Computed properties of HfZrFe7 (C2/m)

HfZrFe7 was modelled from Zr2Fe7 (C2/m; itself a constructed crystal) by making a 2 + 2 superlattice of Zr and Hf (001) planes.

PBEsol: plane-wave DFT (GPAW), gave the structure
PET-OMat-S: machine-learned potential, relaxed for itself
r2SCAN: meta-GGA DFT (VASP), at the PBEsol geometry

Computing times, on virtual CPUs of a shared Intel Xeon server
Method | k-points | One run
PBEsol (GPAW) | 7×7×3 | 21 min on 8 CPUs
r2SCAN (VASP) | 7×7×3 | not given
PET-OMat-S | n/a | under 1 s on 1 CPU
PBEsol+DMFT (w2dynamics) | 8×8×4 | not given
One run is the wall time to compute the 18-atom cell from scratch, at fixed geometry with those k-points, plus any analysis of its bands, orbitals and charges, which differs between methods. DMFT's k-points and times are for primitive cells, which can have fewer atoms, and one run covers its bands and all the iterations of its loop.

The density of states is a broadened average over interpolated bands, and can be 20% or more from the value at the Fermi level itself. The spins were started parallel, and another order may lie lower.

Property | PBEsol | PET-OMat-S | r2SCAN
Formation energy (eV/atom) | −0.203 | −0.183 | n/a
Spin moment per atom (μB) | 1.45 | n/a | 1.67
Volume per atom (Å³) | 13.06 | 13.44 | n/a
Bulk modulus (GPa) | n/a | 148 | n/a
Density of states within 0.4 eV of E_F (states/eV per atom) | 1.05 | n/a | 0.59

It has no band gap in PBEsol, and the states at the Fermi level are mainly Fe d. Dynamical mean-field theory (PBEsol+DMFT in w2dynamics; U = 6.6 eV and J = 0.82 eV on Fe d) describes the paramagnet at 600 K. Such results depend on U and J. The paramagnet is a metal whose quasiparticles are damped, so its mass enhancement is rough. It has a mass enhancement of 2.6 and unscreened d moments of up to 1.3 μB.

At 0 K, PET-OMat-S finds no imaginary vibration in a supercell of 72 atoms.

{"space_group": "C2/m (No. 12)", "abc_angstrom": [4.756, 8.25, 12.082], "angles": [90, 97.4, 90], "sites": [["Fe", "2a", 0, 0, 0], ["Fe", "2d", 0, 0.5, 0.5], ["Fe", "4e", 0.25, 0.25, 0], ["Fe", "4f", 0.25, 0.25, 0.5], ["Fe", "8j", 0.0535, 0.1665, 0.1726], ["Fe", "8j", 0.4458, 0.1678, 0.3281], ["Hf", "4i", 0.0402, 0, 0.6307], ["Zr", "4i", 0.5417, 0, 0.1321]]}